Relaxed surfaces of Y8P3S4 (C2/m)

Miller indices refer to the conventional cell with roughly a = 11.1 Å, b = 11.1 Å, c = 7.9 Å, beta = 134.9°. A slab's termination, or an adsorbate's site, needn't be the most stable one. Unless it was free, the lattice is the bulk crystal's, which may come from another functional.

A (001) slab (6 P, 8 S and 16 Y atoms), relaxed in RPBE with the first 15 atoms held:
30
Lattice="7.9232 0 0 -0.0207 7.9231 0 0 0 23.7962" pbc="T T F"
P 5.927 1.987 6.235
P 1.972 5.933 6.235
S 5.918 5.933 6.396
Y 7.891 7.912 6.549
Y 3.956 3.966 6.558
Y 7.889 3.984 6.559
Y 3.963 7.9 6.559
P 0 0 9.235
S 3.962 0 9.235
Y 5.964 1.954 9.235
S -0.01 3.962 9.235
S 3.951 3.962 9.235
Y 1.938 5.969 9.235
Y 5.948 5.963 9.193
Y 1.955 1.96 9.276
Y 0.005 0.005 12.013
Y 3.943 0.024 12.017
S 1.978 1.983 12.006
P 5.94 1.983 12.011
Y 0.014 3.943 12.017
Y 3.953 3.963 12.046
P 1.967 5.946 12.011
Y 5.902 5.918 14.541
Y 2.013 2.018 14.674
Y 5.915 2.014 14.664
Y 1.999 5.92 14.664
S 3.969 0.004 14.947
S -0.006 3.969 14.947
S 0.001 0.001 14.996
P 3.965 3.975 14.995

A (001) slab with N added as an adsorbate (1 N, 6 P, 8 S and 16 Y atoms), relaxed in RPBE with the first 15 atoms held:
31
Lattice="7.9232 0 0 -0.0207 7.9231 0 0 0 23.7962" pbc="T T F"
S 0.002 0.002 6.28
S 3.969 0.005 6.322
S -0.005 3.969 6.322
P 3.965 3.975 6.274
Y 2.014 2.019 6.589
Y 5.915 2.014 6.603
Y 1.999 5.92 6.603
Y 5.903 5.919 6.725
Y 3.959 3.97 9.227
Y 3.947 0.019 9.252
S 1.978 1.983 9.252
P 5.939 1.983 9.252
Y 0.009 3.947 9.252
P 1.967 5.945 9.252
Y 7.899 7.919 9.276
Y 5.963 1.95 12.033
S 3.955 3.965 12.025
Y 1.934 5.968 12.033
Y 5.942 5.957 12.041
P 7.883 7.904 12.04
S 3.951 0 12.057
Y 1.946 1.951 12.128
S -0.01 3.951 12.057
N 2.123 2.129 14.518
Y 3.666 0.287 14.712
Y 0.278 3.667 14.712
Y 3.836 3.846 14.688
Y 7.808 7.829 14.703
S 5.875 5.89 14.793
P 5.929 1.961 15.038
P 1.946 5.934 15.038

A (001) slab (6 P, 8 S and 16 Y atoms), relaxed in RPBE with the first 15 atoms held:
30
Lattice="7.9232 0 0 -0.0207 7.9231 0 0 0 23.7962" pbc="T T F"
S 0.002 0.002 6.28
S 3.969 0.005 6.322
S -0.005 3.969 6.322
P 3.965 3.975 6.274
Y 2.014 2.019 6.589
Y 5.915 2.014 6.603
Y 1.999 5.92 6.603
Y 5.903 5.919 6.725
Y 3.959 3.97 9.227
Y 3.947 0.019 9.252
S 1.978 1.983 9.252
P 5.939 1.983 9.252
Y 0.009 3.947 9.252
P 1.967 5.945 9.252
Y 7.899 7.919 9.276
Y 1.954 1.959 12.037
S 3.962 3.972 12.014
S 7.903 3.966 12.013
Y 5.949 5.965 11.993
S 3.945 7.913 12.013
P 7.895 7.916 12.026
Y 5.957 1.953 12.051
Y 1.938 5.962 12.051
Y 3.962 3.972 14.692
Y 7.88 3.989 14.691
Y 3.968 7.89 14.691
Y 7.881 7.902 14.708
S 5.916 5.932 14.827
P 5.922 1.986 15.034
P 1.97 5.928 15.034
